Relaxed structures: P63/mmc NbSe2(0001) on Pm-3m ScAl3(111)

3 cells of NbSe2(0001) on 1 of ScAl3(111), with [01-10] along [10-1]; the film is strained by −3.9% and −3.9% in the plane and +2.4% along its normal. The learned potential PET-MAD placed the film on the substrate, for up to three pairs of terminations. DFT then relaxed up to 6 Å on each side of the interface, with the rest of the substrate held and the rest of the film rigid, and the same atoms of each slab alone.

The interface (15 Al, 6 Nb, 5 Sc and 12 Se atoms), relaxed in r2SCAN+rVV10:
38
Lattice="5.7692 0 0 -2.8846 4.9963 0 0 0 35.84" pbc="T T F"
Al 1.458 0.847 7.111
Al 4.307 0.847 7.113
Al 2.882 3.308 7.112
Sc -0.005 3.335 7.198
Al 2.882 0.013 9.512
Al 1.451 2.494 9.514
Al 4.314 2.494 9.513
Sc 5.766 0.001 9.576
Al 0 1.665 11.893
Sc 2.885 1.665 11.893
Al -1.442 4.164 11.893
Al 1.442 4.164 11.893
Al 1.403 0.821 14.255
Al 4.353 0.803 14.255
Sc -0.001 3.329 14.263
Al 2.897 3.367 14.254
Al 2.906 0.062 16.502
Al 1.502 2.447 16.502
Al 4.263 2.468 16.503
Sc -2.88 4.991 16.802
Se 0.976 1.698 18.862
Se -1.888 3.302 18.864
Se 0.932 4.982 18.863
Nb 2.89 1.662 20.608
Nb 0.007 3.325 20.621
Nb -2.879 4.991 20.588
Se 3.866 0 22.307
Se 0.965 1.647 22.307
Se -1.926 3.337 22.308
Se 4.803 1.648 25.351
Se 1.918 3.314 25.351
Se -0.966 4.979 25.351
Nb 2.882 1.65 27.046
Nb -0.003 3.315 27.046
Nb 2.881 4.981 27.046
Se 4.805 1.651 28.767
Se 1.92 3.316 28.767
Se -0.964 4.981 28.767

The strained slab of P63/mmc NbSe2(0001) alone (6 Nb and 12 Se atoms), relaxed in r2SCAN+rVV10:
18
Lattice="5.7692 0 0 -2.8846 4.9963 0 0 0 23.04" pbc="T T F"
Se 0.954 1.659 6.599
Se 3.838 3.325 6.6
Se 0.953 4.99 6.599
Nb 5.763 0.001 8.318
Nb 2.88 1.666 8.318
Nb -0.005 3.33 8.318
Se 0.956 1.664 10.017
Se 3.84 3.329 10.017
Se 0.955 4.994 10.017
Se 4.787 1.657 13.002
Se 1.903 3.322 13.002
Se -0.982 4.988 13.002
Nb 2.866 1.658 14.697
Nb -0.019 3.324 14.697
Nb 2.866 4.989 14.697
Se 4.789 1.659 16.419
Se 1.904 3.325 16.419
Se -0.98 4.99 16.419
